Relaxed structures from a DFT study of these cases:
- bis(cyclopentadienyl)dimethylhafnium adsorbed on a full inhibitor layer of butanal (bound by butanal → C4H8O*; 0.9 per nm²) on amorphous Si3N4 with 4.3 NH2 and 4.3 NH per nm²
- the reaction N-H* + HfCp2Me2 → N-Hf(C5H5)2Me* + CH4 (HfCp2Me2 = bis(cyclopentadienyl)dimethylhafnium) at a full inhibitor layer of butanal (bound by butanal → C4H8O*; 0.9 per nm²) on amorphous Si3N4 with 4.3 NH2 and 4.3 NH per nm²
- the reaction N-[C4H8O]* + HfCp2Me2 → N-Hf(C5H5)2Me* + [C4H8O]Me* (HfCp2Me2 = bis(cyclopentadienyl)dimethylhafnium) at a full inhibitor layer of butanal (bound by butanal → C4H8O*; 0.9 per nm²) on amorphous Si3N4 with 4.3 NH2 and 4.3 NH per nm²

They can include metastable forms and reference structures, such as a clean host or a free molecule. Learned potentials proposed many of the starting structures, and made any amorphous part.

A slab (C16H52HfN46OSi31), relaxed in r2SCAN+rVV10 with the first 39 atoms held:
147
Lattice="10.7284 0 0 0.5929 10.8538 0 0 0 27.5" pbc="T T F"
H 2.188 4.547 6
H 5.754 2.33 6.18
H 10.494 4.261 6.169
H 3.997 7.335 6.398
H 6.981 8.052 6.417
H 3.483 2.948 6.589
H 6.258 10.457 6.727
H 5.228 4.859 6.786
Si 1.007 4.577 6.898
H 1.956 8.568 7.009
H 10.335 1.802 7.178
N 3.734 6.919 7.282
Si 5.192 1.868 7.478
N 3.711 2.662 7.536
N 8.811 6.255 7.483
H 2.967 10.382 7.474
N 5.474 0.144 7.553
H 8.732 0.884 7.605
H 11.187 8.916 7.608
N 0.959 6.191 7.706
Si 7.428 7.49 7.714
N 8.138 0.096 7.828
Si 4.791 5.75 7.882
Si 2.231 7.385 7.867
N 10.335 8.554 8.019
N 1.193 3.546 8.275
Si 10.277 6.88 8.401
N 3.258 10.443 8.433
Si 10.619 2.415 8.501
N 6.178 6.616 8.522
Si 6.697 0.455 8.707
N 6.376 2.136 8.839
Si 2.889 3.427 8.774
Si 9.291 9.658 8.783
Si 8.696 4.95 8.914
N 7.897 8.588 8.904
N 9.094 3.269 8.985
N 3.942 4.813 9.137
N 2.371 7.853 9.543
Si 2.239 0.798 9.614
N 0.527 1.116 9.59
Si 3.468 9.265 9.633
Si 7.501 3.028 9.832
N 9.794 5.989 9.79
N 7.274 4.74 9.888
N 3.062 2.266 10.006
N 4.981 8.668 9.96
Si 6.633 8.937 10.012
Si 6.397 6.184 10.204
N 7.133 10.542 10.322
N 9.726 10.455 10.339
Si 3.89 5.099 10.821
N 3.361 10.554 10.818
Si 10.563 0.224 11.012
Si 1.965 7.098 11.124
N 6.914 7.609 11.111
N 4.986 6.277 11.214
N 2.279 5.366 11.3
N 7.813 2.455 11.443
Si 10.028 5.783 11.448
Si 8.44 10.327 11.482
Si 3.649 2.47 11.628
N 4.629 3.809 11.592
Si 4.777 7.952 11.572
N 10.504 4.149 11.794
N 11.114 7.085 11.815
N 3.092 8.023 12.068
N 0.882 9.701 12.087
N 4.766 1.289 12.201
N 8.867 8.828 12.243
Si 4.391 10.739 12.24
N 10.525 1.415 12.269
Si 9.455 2.791 12.257
Si 1.414 4.272 12.395
Si 6.479 1.769 12.519
H 5.118 4.033 12.452
N 8.683 6.042 12.478
Si 7.844 7.513 12.529
N 2.236 2.75 12.62
Si 10.494 8.503 12.596
N 5.261 9.309 12.571
N 7.417 0.385 12.877
Si 2.323 9.33 12.974
H 8.518 5.335 13.183
N 2.421 0.05 13.314
Si 1.299 1.408 13.271
H 5.801 9.184 13.42
H 7.869 10.651 13.688
N 6.249 2.889 13.792
N 9.075 3.218 13.908
N 1.217 4.876 14.014
N 7.016 7.664 14.041
H 0.746 5.774 14.083
H 7.052 3.378 14.163
O 10.391 8.284 14.247
H 9.84 3.756 14.31
H 6.276 7.013 14.274
H 5.476 2.796 14.428
H 8.886 2.42 14.505
H 2.297 7.545 14.45
N 1.995 8.512 14.455
H 2.064 4.914 14.568
H 4.524 5.436 14.639
H 7.67 7.72 14.814
N 0.806 1.513 14.911
H 3.352 3.038 15.103
C 0.741 8.693 15.112
H 0.359 2.355 15.239
H 0.603 9.764 15.314
H 7.352 5.265 15.456
H 1.537 1.25 15.559
C 4.335 5.848 15.639
H 3.252 6.003 15.727
H 4.781 6.847 15.685
C 3.484 2.947 16.173
H 0.794 6.842 16.174
H 5.282 1.647 16.36
C 0.665 7.908 16.407
C 7.23 5.096 16.516
H 9.261 7.784 16.563
H 7.469 2.892 16.692
C 4.5 2.22 16.835
H 1.794 4.155 16.969
H 1.522 8.205 17.021
C 2.646 3.518 17.158
C 7.284 3.844 17.166
C 10.102 8.111 17.181
H 6.831 7.139 17.307
Hf 4.913 4.617 17.424
H 9.961 9.183 17.362
C 6.971 6.085 17.492
C 4.285 2.342 18.233
H 10.173 6.276 18.333
C 3.134 3.139 18.427
C 10.1 7.354 18.502
C 7.064 4.062 18.551
C 6.881 5.45 18.749
H 2.864 6.076 18.674
H 4.364 7.007 18.791
C 3.936 6.003 18.888
H 4.881 1.888 19.008
H 9.186 7.532 19.07
H 10.948 7.654 19.124
H 7.059 3.305 19.32
H 2.716 3.43 19.378
H 6.68 5.936 19.69
H 4.032 5.716 19.941

A slab (C16H52HfN46OSi31), relaxed in r2SCAN+rVV10 with the first 39 atoms held:
147
Lattice="10.7284 0 0 0.5929 10.8538 0 0 0 27.5" pbc="T T F"
H 2.188 4.547 6
H 5.754 2.33 6.18
H 10.494 4.261 6.169
H 3.997 7.335 6.398
H 6.981 8.052 6.417
H 3.483 2.948 6.589
H 6.258 10.457 6.727
H 5.228 4.859 6.786
Si 1.007 4.577 6.898
H 1.956 8.568 7.009
H 10.335 1.802 7.178
N 3.734 6.919 7.282
Si 5.192 1.868 7.478
N 3.711 2.662 7.536
N 8.811 6.255 7.483
H 2.967 10.382 7.474
N 5.474 0.144 7.553
H 8.732 0.884 7.605
H 11.187 8.916 7.608
N 0.959 6.191 7.706
Si 7.428 7.49 7.714
N 8.138 0.096 7.828
Si 4.791 5.75 7.882
Si 2.231 7.385 7.867
N 10.335 8.554 8.019
N 1.193 3.546 8.275
Si 10.277 6.88 8.401
N 3.258 10.443 8.433
Si 10.619 2.415 8.501
N 6.178 6.616 8.522
Si 6.697 0.455 8.707
N 6.376 2.136 8.839
Si 2.889 3.427 8.774
Si 9.291 9.658 8.783
Si 8.696 4.95 8.914
N 7.897 8.588 8.904
N 9.094 3.269 8.985
N 3.942 4.813 9.137
N 2.371 7.853 9.543
Si 2.236 0.798 9.612
N 0.524 1.113 9.588
Si 3.468 9.264 9.632
Si 7.503 3.029 9.83
N 9.795 5.989 9.792
N 7.272 4.739 9.884
N 3.061 2.263 10.004
N 4.981 8.671 9.964
Si 6.635 8.934 10.014
Si 6.398 6.183 10.203
N 7.13 10.542 10.321
N 9.723 10.451 10.343
Si 3.89 5.101 10.821
N 3.354 10.553 10.817
Si 10.561 0.222 11.011
Si 1.962 7.099 11.126
N 6.921 7.604 11.107
N 4.986 6.278 11.213
N 2.279 5.369 11.301
N 7.82 2.457 11.44
Si 10.027 5.782 11.451
Si 8.433 10.329 11.485
Si 3.649 2.472 11.625
N 4.627 3.809 11.589
Si 4.776 7.952 11.573
N 10.512 4.152 11.801
N 11.11 7.088 11.82
N 3.091 8.021 12.073
N 0.88 9.701 12.088
N 4.764 1.29 12.199
Si 4.391 10.736 12.23
N 10.527 1.414 12.268
Si 9.461 2.794 12.262
N 8.853 8.833 12.259
Si 1.423 4.277 12.405
Si 6.482 1.782 12.509
H 5.108 4.023 12.46
N 8.675 6.033 12.471
Si 7.838 7.505 12.535
N 2.237 2.749 12.617
Si 10.485 8.508 12.598
N 5.267 9.311 12.566
N 7.411 0.393 12.879
Si 2.321 9.328 12.975
H 8.548 5.356 13.213
N 2.422 0.047 13.316
Si 1.301 1.41 13.261
H 5.731 9.158 13.456
H 7.805 10.638 13.663
N 6.252 2.935 13.759
N 9.092 3.214 13.913
N 1.241 4.869 14.026
N 6.994 7.625 14.039
H 7.096 3.379 14.108
H 0.782 5.765 14.143
O 10.387 8.305 14.249
H 9.849 3.765 14.313
H 6.383 6.865 14.311
H 2.247 7.525 14.417
H 8.898 2.431 14.526
H 5.602 2.71 14.496
N 1.994 8.507 14.462
H 2.023 4.787 14.663
H 4.71 0.681 14.813
H 7.609 7.848 14.814
N 0.829 1.524 14.91
C 0.736 8.696 15.118
H 3.364 2.842 15.201
H 0.42 2.377 15.261
H 0.615 9.769 15.327
H 1.556 1.207 15.535
C 5.025 0.332 15.785
H 7.245 0.559 15.758
H 5.263 4.624 15.876
C 3.565 3.22 16.195
H 0.733 6.831 16.151
C 6.35 0.24 16.272
H 7.463 3.187 16.404
C 0.627 7.895 16.402
C 4.548 4.172 16.548
H 3.676 10.602 16.704
H 10.343 8.019 16.8
C 4.747 10.702 16.794
H 2.66 8.214 17.005
C 2.864 2.865 17.379
C 7.211 2.883 17.425
C 1.662 8.282 17.449
H 2.04 2.172 17.456
C 6.889 10.564 17.58
Hf 5.171 1.974 17.663
H 7.988 2.182 17.749
H 1.519 9.334 17.726
C 4.456 4.406 17.938
C 5.535 10.318 17.902
H 7.293 3.782 18.046
H 7.733 10.417 18.237
C 3.411 3.609 18.449
H 1.762 6.355 18.431
H 5.095 5.058 18.514
C 1.584 7.402 18.689
H 5.169 9.927 18.839
H 0.599 7.466 19.159
H 2.328 7.691 19.434
H 3.102 3.556 19.481
C 5.261 1.752 19.889
H 6.073 1.077 20.177
H 4.345 1.356 20.342
H 5.452 2.722 20.361

A slab (C16H52HfN46OSi31), relaxed in r2SCAN+rVV10 with the first 39 atoms held:
147
Lattice="10.7284 0 0 0.5929 10.8538 0 0 0 27.5" pbc="T T F"
H 2.188 4.547 6
H 5.754 2.33 6.18
H 10.494 4.261 6.169
H 3.997 7.335 6.398
H 6.981 8.052 6.417
H 3.483 2.948 6.589
H 6.258 10.457 6.727
H 5.228 4.859 6.786
Si 1.007 4.577 6.898
H 1.956 8.568 7.009
H 10.335 1.802 7.178
N 3.734 6.919 7.282
Si 5.192 1.868 7.478
N 3.711 2.662 7.536
N 8.811 6.255 7.483
H 2.967 10.382 7.474
N 5.474 0.144 7.553
H 8.732 0.884 7.605
H 11.187 8.916 7.608
N 0.959 6.191 7.706
Si 7.428 7.49 7.714
N 8.138 0.096 7.828
Si 4.791 5.75 7.882
Si 2.231 7.385 7.867
N 10.335 8.554 8.019
N 1.193 3.546 8.275
Si 10.277 6.88 8.401
N 3.258 10.443 8.433
Si 10.619 2.415 8.501
N 6.178 6.616 8.522
Si 6.697 0.455 8.707
N 6.376 2.136 8.839
Si 2.889 3.427 8.774
Si 9.291 9.658 8.783
Si 8.696 4.95 8.914
N 7.897 8.588 8.904
N 9.094 3.269 8.985
N 3.942 4.813 9.137
N 2.371 7.853 9.543
Si 2.239 0.798 9.614
N 0.528 1.116 9.59
Si 3.468 9.265 9.632
Si 7.5 3.029 9.831
N 9.794 5.989 9.79
N 7.274 4.74 9.888
N 3.062 2.265 10.006
N 4.981 8.668 9.959
Si 6.632 8.937 10.012
Si 6.397 6.183 10.203
N 7.133 10.542 10.322
N 9.726 10.456 10.338
Si 3.891 5.099 10.82
N 3.36 10.554 10.818
Si 10.563 0.224 11.011
Si 1.966 7.098 11.124
N 6.915 7.609 11.11
N 4.986 6.277 11.214
N 2.28 5.366 11.3
N 7.813 2.456 11.443
Si 10.028 5.782 11.448
Si 8.44 10.326 11.481
Si 3.65 2.47 11.628
N 4.629 3.809 11.592
Si 4.777 7.952 11.571
N 10.504 4.148 11.792
N 0.387 7.085 11.816
N 3.092 8.022 12.069
N 0.881 9.701 12.087
N 4.766 1.289 12.203
N 8.868 8.828 12.242
Si 4.391 10.738 12.24
N 10.525 1.416 12.267
Si 9.455 2.791 12.255
Si 1.414 4.27 12.392
Si 6.48 1.769 12.52
H 5.118 4.035 12.452
N 8.683 6.04 12.477
Si 7.845 7.512 12.527
N 2.236 2.749 12.618
Si 10.494 8.503 12.596
N 5.261 9.308 12.57
N 7.418 0.384 12.877
Si 2.323 9.33 12.973
H 8.518 5.332 13.182
N 2.422 0.049 13.314
Si 1.298 1.406 13.268
H 5.804 9.184 13.418
H 7.869 10.65 13.686
N 6.25 2.886 13.794
N 9.075 3.222 13.906
N 1.217 4.877 14.012
N 7.017 7.664 14.04
H 0.751 5.778 14.077
H 7.05 3.382 14.164
O 10.388 8.286 14.247
H 9.843 3.757 14.308
H 6.276 7.012 14.272
H 5.475 2.794 14.43
H 2.301 7.542 14.441
H 8.878 2.428 14.505
N 1.994 8.507 14.451
H 2.064 4.912 14.564
H 4.543 5.438 14.634
H 7.67 7.72 14.814
N 0.802 1.508 14.906
H 3.351 3.032 15.08
C 0.743 8.678 15.116
H 0.333 2.34 15.232
H 0.604 9.745 15.338
H 7.343 5.263 15.459
H 1.53 1.257 15.561
C 4.34 5.855 15.629
H 3.258 6.018 15.698
H 4.796 6.849 15.682
H 0.799 6.806 16.139
C 3.464 2.955 16.154
H 5.24 1.633 16.385
C 0.673 7.867 16.396
C 7.218 5.089 16.517
H 9.268 7.751 16.56
H 7.435 2.882 16.681
C 4.46 2.224 16.842
H 1.773 4.19 16.903
H 1.534 8.15 17.011
C 2.615 3.546 17.116
C 7.259 3.833 17.16
C 10.115 8.049 17.185
H 6.836 7.131 17.319
Hf 4.895 4.622 17.417
H 9.981 9.114 17.409
C 6.966 6.074 17.499
C 4.223 2.368 18.234
H 10.168 6.17 18.265
C 3.076 3.178 18.398
C 7.037 4.044 18.546
C 10.116 7.242 18.476
H 2.856 6.111 18.649
C 6.867 5.433 18.752
H 4.369 7.018 18.79
C 3.925 6.02 18.875
H 4.799 1.915 19.026
H 9.212 7.413 19.062
H 10.977 7.503 19.098
H 7.024 3.282 19.311
H 2.644 3.486 19.338
H 6.669 5.915 19.696
H 4.004 5.725 19.927

A slab (C4H36N46OSi31), relaxed in r2SCAN+rVV10 with the first 39 atoms held:
118
Lattice="10.7284 0 0 0.5929 10.8538 0 0 0 27.5" pbc="T T F"
H 2.188 4.547 6
H 5.754 2.33 6.18
H 10.494 4.261 6.169
H 3.997 7.335 6.398
H 6.981 8.052 6.417
H 3.483 2.948 6.589
H 6.258 10.457 6.727
H 5.228 4.859 6.786
Si 1.007 4.577 6.898
H 1.956 8.568 7.009
H 10.335 1.802 7.178
N 3.734 6.919 7.282
Si 5.192 1.868 7.478
N 3.711 2.662 7.536
N 8.811 6.255 7.483
H 2.967 10.382 7.474
N 5.474 0.144 7.553
H 8.732 0.884 7.605
H 11.187 8.916 7.608
N 0.959 6.191 7.706
Si 7.428 7.49 7.714
N 8.138 0.096 7.828
Si 4.791 5.75 7.882
Si 2.231 7.385 7.867
N 10.335 8.554 8.019
N 1.193 3.546 8.275
Si 10.277 6.88 8.401
N 3.258 10.443 8.433
Si 10.619 2.415 8.501
N 6.178 6.616 8.522
Si 6.697 0.455 8.707
N 6.376 2.136 8.839
Si 2.889 3.427 8.774
Si 9.291 9.658 8.783
Si 8.696 4.95 8.914
N 7.897 8.588 8.904
N 9.094 3.269 8.985
N 3.942 4.813 9.137
N 2.371 7.853 9.543
Si 2.24 0.798 9.614
N 0.527 1.118 9.593
Si 3.468 9.265 9.633
Si 7.501 3.028 9.835
N 9.796 5.987 9.791
N 7.274 4.74 9.887
N 3.067 2.263 10.001
N 4.98 8.669 9.96
Si 6.633 8.937 10.012
Si 6.396 6.182 10.203
N 7.133 10.542 10.32
N 9.727 10.456 10.343
Si 3.893 5.097 10.821
N 3.357 10.552 10.82
Si 10.566 0.225 11.016
Si 1.966 7.097 11.125
N 6.912 7.608 11.109
N 4.985 6.277 11.214
N 2.281 5.366 11.3
N 7.814 2.46 11.449
Si 10.029 5.777 11.449
Si 8.437 10.33 11.483
Si 3.657 2.47 11.621
N 4.638 3.808 11.587
Si 4.779 7.951 11.571
N 10.511 4.148 11.803
N 0.386 7.082 11.814
N 3.092 8.019 12.076
N 0.882 9.698 12.086
N 4.77 1.286 12.192
N 8.858 8.829 12.243
Si 4.394 10.738 12.238
N 10.532 1.411 12.282
Si 9.46 2.789 12.268
Si 1.424 4.272 12.398
Si 6.48 1.775 12.526
H 5.103 4.027 12.463
N 8.684 6.038 12.475
Si 7.841 7.507 12.528
N 2.243 2.752 12.606
Si 10.488 8.502 12.585
N 5.265 9.308 12.569
N 7.421 0.39 12.879
Si 2.324 9.329 12.975
H 8.524 5.342 13.193
N 2.424 0.048 13.316
Si 1.318 1.418 13.272
H 5.77 9.165 13.437
H 7.872 10.657 13.69
N 6.226 2.888 13.805
N 9.08 3.214 13.917
N 1.242 4.869 14.022
N 7.004 7.633 14.041
H 0.783 5.768 14.127
H 7.035 3.346 14.203
O 10.392 8.285 14.237
H 9.839 3.761 14.314
H 6.356 6.894 14.287
H 2.212 7.543 14.45
H 8.893 2.422 14.522
H 5.496 2.686 14.472
N 1.987 8.531 14.472
H 2.054 4.822 14.623
H 7.655 7.763 14.807
N 0.861 1.564 14.922
C 0.717 8.766 15.09
H 0.442 2.424 15.241
H 0.586 9.852 15.201
H 1.598 1.283 15.556
H 0.783 7.022 16.319
C 0.591 8.096 16.443
H 9.193 7.844 16.486
C 9.966 8.307 17.106
H 1.389 8.493 17.079
H 9.743 9.38 17.129
H 10.111 6.661 18.511
C 9.912 7.735 18.516
H 8.935 7.89 18.977
H 10.662 8.205 19.157

A slab (C4H36N46OSi31), relaxed in r2SCAN+rVV10 with the first 39 atoms held:
118
Lattice="10.7284 0 0 0.5929 10.8538 0 0 0 27.5" pbc="T T F"
H 2.188 4.547 6
H 5.754 2.33 6.18
H 10.494 4.261 6.169
H 3.997 7.335 6.398
H 6.981 8.052 6.417
H 3.483 2.948 6.589
H 6.258 10.457 6.727
H 5.228 4.859 6.786
Si 1.007 4.577 6.898
H 1.956 8.568 7.009
H 10.335 1.802 7.178
N 3.734 6.919 7.282
Si 5.192 1.868 7.478
N 3.711 2.662 7.536
N 8.811 6.255 7.483
H 2.967 10.382 7.474
N 5.474 0.144 7.553
H 8.732 0.884 7.605
H 11.187 8.916 7.608
N 0.959 6.191 7.706
Si 7.428 7.49 7.714
N 8.138 0.096 7.828
Si 4.791 5.75 7.882
Si 2.231 7.385 7.867
N 10.335 8.554 8.019
N 1.193 3.546 8.275
Si 10.277 6.88 8.401
N 3.258 10.443 8.433
Si 10.619 2.415 8.501
N 6.178 6.616 8.522
Si 6.697 0.455 8.707
N 6.376 2.136 8.839
Si 2.889 3.427 8.774
Si 9.291 9.658 8.783
Si 8.696 4.95 8.914
N 7.897 8.588 8.904
N 9.094 3.269 8.985
N 3.942 4.813 9.137
N 2.371 7.853 9.543
Si 2.232 0.8 9.609
N 0.522 1.123 9.594
Si 3.458 9.267 9.638
Si 7.497 3.031 9.839
N 9.795 5.991 9.792
N 7.276 4.748 9.895
N 3.066 2.262 9.998
N 4.974 8.681 9.951
Si 6.62 8.945 9.986
Si 6.382 6.187 10.204
N 7.135 10.541 10.319
N 9.733 10.45 10.333
Si 3.893 5.087 10.82
N 3.325 10.556 10.821
Si 10.566 0.221 11.017
Si 1.994 7.104 11.135
N 6.846 7.647 11.139
N 4.969 6.276 11.193
N 2.289 5.366 11.309
N 7.8 2.457 11.454
Si 10.039 5.782 11.451
Si 8.446 10.288 11.463
Si 3.652 2.461 11.618
N 4.64 3.797 11.592
Si 4.832 7.955 11.583
N 10.508 4.145 11.791
N 0.408 7.074 11.819
N 3.123 8.045 12.083
N 0.872 9.691 12.089
N 4.753 1.263 12.18
N 8.862 8.78 12.191
Si 4.347 10.733 12.246
N 10.51 1.406 12.285
Si 9.451 2.794 12.262
Si 1.421 4.269 12.393
Si 6.463 1.743 12.518
H 5.091 4.034 12.47
N 8.703 6.045 12.489
Si 7.818 7.482 12.544
N 2.233 2.742 12.598
Si 10.486 8.485 12.576
N 5.234 9.312 12.652
N 7.34 0.303 12.843
H 6.192 9.591 12.839
Si 2.305 9.32 12.993
H 8.417 5.269 13.075
N 2.391 0.044 13.326
Si 1.297 1.42 13.274
N 6.232 2.803 13.832
H 8.108 10.761 13.755
N 9.065 3.242 13.901
N 1.233 4.858 14.02
N 6.908 7.391 13.984
H 0.777 5.758 14.123
H 6.995 3.354 14.196
H 6.163 8.027 14.223
O 10.369 8.289 14.224
H 9.82 3.796 14.295
H 8.859 2.473 14.529
H 5.464 2.66 14.467
H 2.212 7.538 14.477
N 1.964 8.521 14.485
H 2.048 4.814 14.617
H 7.39 7.051 14.802
N 0.839 1.585 14.922
C 0.688 8.747 15.093
H 0.448 2.463 15.23
H 0.559 9.831 15.224
H 1.567 1.291 15.558
H 0.757 6.984 16.298
H 9.15 7.785 16.384
C 0.543 8.053 16.433
C 9.893 8.227 17.054
H 1.314 8.452 17.098
H 9.655 9.295 17.108
H 10.036 6.539 18.408
C 9.793 7.604 18.439
H 8.787 7.703 18.852
H 10.488 8.079 19.135

A slab (C16H52HfN46OSi31), relaxed in r2SCAN+rVV10 with the first 39 atoms held:
147
Lattice="10.7284 0 0 0.5929 10.8538 0 0 0 27.5" pbc="T T F"
H 2.188 4.547 6
H 5.754 2.33 6.18
H 10.494 4.261 6.169
H 3.997 7.335 6.398
H 6.981 8.052 6.417
H 3.483 2.948 6.589
H 6.258 10.457 6.727
H 5.228 4.859 6.786
Si 1.007 4.577 6.898
H 1.956 8.568 7.009
H 10.335 1.802 7.178
N 3.734 6.919 7.282
Si 5.192 1.868 7.478
N 3.711 2.662 7.536
N 8.811 6.255 7.483
H 2.967 10.382 7.474
N 5.474 0.144 7.553
H 8.732 0.884 7.605
H 11.187 8.916 7.608
N 0.959 6.191 7.706
Si 7.428 7.49 7.714
N 8.138 0.096 7.828
Si 4.791 5.75 7.882
Si 2.231 7.385 7.867
N 10.335 8.554 8.019
N 1.193 3.546 8.275
Si 10.277 6.88 8.401
N 3.258 10.443 8.433
Si 10.619 2.415 8.501
N 6.178 6.616 8.522
Si 6.697 0.455 8.707
N 6.376 2.136 8.839
Si 2.889 3.427 8.774
Si 9.291 9.658 8.783
Si 8.696 4.95 8.914
N 7.897 8.588 8.904
N 9.094 3.269 8.985
N 3.942 4.813 9.137
N 2.371 7.853 9.543
Si 2.244 0.804 9.609
N 0.533 1.125 9.589
Si 3.462 9.266 9.636
N 9.787 6.002 9.786
Si 7.49 3.029 9.854
N 7.275 4.748 9.894
N 4.976 8.672 9.946
N 3.073 2.271 10.01
Si 6.62 8.945 9.985
Si 6.386 6.187 10.206
N 7.122 10.542 10.314
N 9.723 10.482 10.315
Si 3.906 5.075 10.825
N 3.345 10.559 10.813
Si 10.561 0.228 10.997
Si 2.01 7.098 11.132
N 4.975 6.272 11.198
N 6.839 7.65 11.153
N 2.309 5.361 11.327
Si 10.052 5.784 11.434
Si 8.438 10.296 11.448
N 7.785 2.475 11.482
Si 3.653 2.458 11.639
N 4.652 3.795 11.636
Si 4.839 7.958 11.58
N 10.525 4.14 11.721
N 0.428 7.067 11.81
N 3.13 8.046 12.08
N 8.896 8.776 12.12
N 0.881 9.695 12.054
N 4.754 1.267 12.209
Si 9.453 2.814 12.226
Si 4.35 10.732 12.242
N 10.491 1.408 12.264
Si 1.409 4.258 12.383
H 5.001 4.075 12.547
N 8.717 6.05 12.471
Si 7.855 7.501 12.53
Si 10.502 8.487 12.543
Si 6.462 1.74 12.609
N 2.223 2.733 12.615
N 5.24 9.313 12.653
N 7.28 0.242 12.844
H 6.204 9.608 12.803
Si 2.298 9.323 12.981
H 8.496 5.292 13.109
N 2.384 0.042 13.307
Si 1.266 1.397 13.262
H 7.702 0.016 13.735
N 9.143 3.341 13.842
H 3.694 6.021 13.762
H 7.045 3.453 13.927
N 1.133 4.836 14.001
N 7.032 7.501 14.033
N 6.394 2.677 14.053
H 0.692 5.747 14.08
H 9.954 3.828 14.223
H 6.244 8.113 14.191
O 10.338 8.295 14.187
H 2.228 7.534 14.438
H 8.776 2.668 14.499
N 1.936 8.504 14.456
H 1.905 4.777 14.648
H 5.259 5.945 14.583
H 3.546 2.176 14.703
H 4.122 4.584 14.727
C 4.208 5.669 14.654
H 7.655 7.519 14.832
N 0.756 1.489 14.891
H 5.394 10.667 14.86
C 0.663 8.66 15.095
H 0.149 2.232 15.194
H 7.699 5.071 15.344
H 11.245 9.719 15.346
H 3.766 6.139 15.535
H 1.461 1.285 15.584
C 3.942 1.728 15.6
C 4.627 0.498 15.676
H 8.798 0.918 15.729
H 8.077 10.593 15.724
Hf 6.291 2.32 16.123
H 0.887 6.786 16.099
C 7.839 0.661 16.199
H 9.218 7.295 16.209
C 7.5 4.549 16.268
C 0.558 7.805 16.346
H 9.326 3.309 16.574
H 5.48 5.3 16.828
C 3.94 2.309 16.889
C 8.348 3.622 16.905
C 9.889 7.744 16.946
C 5.035 0.306 17.016
C 6.321 4.662 17.044
H 1.272 8.198 17.077
H 9.523 8.761 17.121
H 8.083 0.388 17.233
H 3.503 3.261 17.157
H 6.181 10.315 17.395
C 4.607 1.415 17.769
C 7.705 3.171 18.083
H 10.197 5.912 18.061
C 6.466 3.83 18.178
C 9.841 6.931 18.232
H 8.824 6.858 18.622
H 4.767 1.56 18.826
H 8.097 2.445 18.779
H 5.737 3.707 18.963
H 10.47 7.378 19.007

A slab (C15H48HfN46OSi31), relaxed in r2SCAN+rVV10 with the first 39 atoms held:
142
Lattice="10.7284 0 0 0.5929 10.8538 0 0 0 27.5" pbc="T T F"
H 2.188 4.547 6
H 5.754 2.33 6.18
H 10.494 4.261 6.169
H 3.997 7.335 6.398
H 6.981 8.052 6.417
H 3.483 2.948 6.589
H 6.258 10.457 6.727
H 5.228 4.859 6.786
Si 1.007 4.577 6.898
H 1.956 8.568 7.009
H 10.335 1.802 7.178
N 3.734 6.919 7.282
Si 5.192 1.868 7.478
N 3.711 2.662 7.536
N 8.811 6.255 7.483
H 2.967 10.382 7.474
N 5.474 0.144 7.553
H 8.732 0.884 7.605
H 11.187 8.916 7.608
N 0.959 6.191 7.706
Si 7.428 7.49 7.714
N 8.138 0.096 7.828
Si 4.791 5.75 7.882
Si 2.231 7.385 7.867
N 10.335 8.554 8.019
N 1.193 3.546 8.275
Si 10.277 6.88 8.401
N 3.258 10.443 8.433
Si 10.619 2.415 8.501
N 6.178 6.616 8.522
Si 6.697 0.455 8.707
N 6.376 2.136 8.839
Si 2.889 3.427 8.774
Si 9.291 9.658 8.783
Si 8.696 4.95 8.914
N 7.897 8.588 8.904
N 9.094 3.269 8.985
N 3.942 4.813 9.137
N 2.371 7.853 9.543
Si 2.238 0.801 9.608
N 0.527 1.121 9.588
Si 3.461 9.266 9.636
Si 7.493 3.03 9.849
N 9.791 5.999 9.788
N 7.275 4.748 9.894
N 4.975 8.674 9.947
N 3.069 2.267 10.005
Si 6.619 8.945 9.984
Si 6.384 6.187 10.205
N 7.122 10.542 10.318
N 9.718 10.465 10.326
Si 3.9 5.081 10.823
N 3.338 10.558 10.813
Si 10.556 0.221 10.999
Si 2.004 7.102 11.133
N 6.843 7.648 11.144
N 4.974 6.272 11.197
N 2.298 5.363 11.308
Si 10.052 5.789 11.441
N 7.789 2.476 11.474
Si 8.431 10.296 11.462
Si 3.645 2.456 11.632
N 4.635 3.798 11.637
Si 4.837 7.955 11.581
N 10.527 4.148 11.749
N 0.421 7.074 11.819
N 3.129 8.043 12.082
N 0.876 9.693 12.065
N 4.749 1.267 12.2
Si 9.455 2.812 12.233
N 8.874 8.781 12.161
Si 4.346 10.731 12.24
N 10.486 1.406 12.261
Si 1.422 4.263 12.382
H 4.992 4.068 12.548
N 8.715 6.052 12.478
Si 7.832 7.491 12.539
Si 6.452 1.755 12.588
N 2.215 2.725 12.605
Si 10.49 8.491 12.561
N 5.239 9.315 12.65
H 6.201 9.61 12.81
N 7.276 0.265 12.853
Si 2.299 9.317 12.985
H 8.476 5.271 13.079
N 2.383 0.038 13.309
Si 1.259 1.391 13.258
H 7.686 0.034 13.748
H 7.019 3.519 13.836
N 9.143 3.334 13.85
N 6.359 2.756 13.987
N 1.233 4.859 14.005
N 6.93 7.427 13.993
H 0.822 5.781 14.108
H 9.946 3.823 14.241
H 6.172 8.069 14.172
O 10.345 8.31 14.206
H 2.211 7.519 14.436
H 8.745 2.685 14.515
N 1.945 8.496 14.463
H 3.505 2.185 14.583
H 2.022 4.756 14.629
H 7.466 7.262 14.833
N 0.744 1.481 14.883
H 5.486 10.767 14.923
H 7.897 5.082 15.124
C 0.676 8.692 15.099
H 10.82 2.185 15.184
H 0.553 9.763 15.31
C 3.892 1.81 15.516
H 1.444 1.297 15.587
C 4.642 0.629 15.692
H 7.538 0.046 15.91
H 8.8 1.269 15.939
H 5.422 5.645 15.975
Hf 6.18 2.566 16.063
C 7.463 4.762 16.055
H 0.741 6.835 16.15
C 7.816 1.012 16.349
H 9.141 7.692 16.312
C 0.539 7.891 16.38
C 6.15 5.046 16.504
C 3.81 2.469 16.762
H 3.301 3.402 16.952
H 9.093 3.55 16.962
C 8.092 3.95 17.018
C 9.898 8.015 17.032
C 5.014 0.548 17.055
H 1.323 8.224 17.068
H 9.693 9.071 17.24
H 7.986 0.817 17.416
H 6.195 10.618 17.504
C 4.502 1.68 17.719
C 5.989 4.437 17.77
C 7.177 3.743 18.08
H 9.969 6.135 18.106
C 9.782 7.192 18.307
H 5.103 4.476 18.383
H 8.785 7.269 18.745
H 4.625 1.91 18.766
H 7.358 3.152 18.965
H 10.506 7.521 19.058
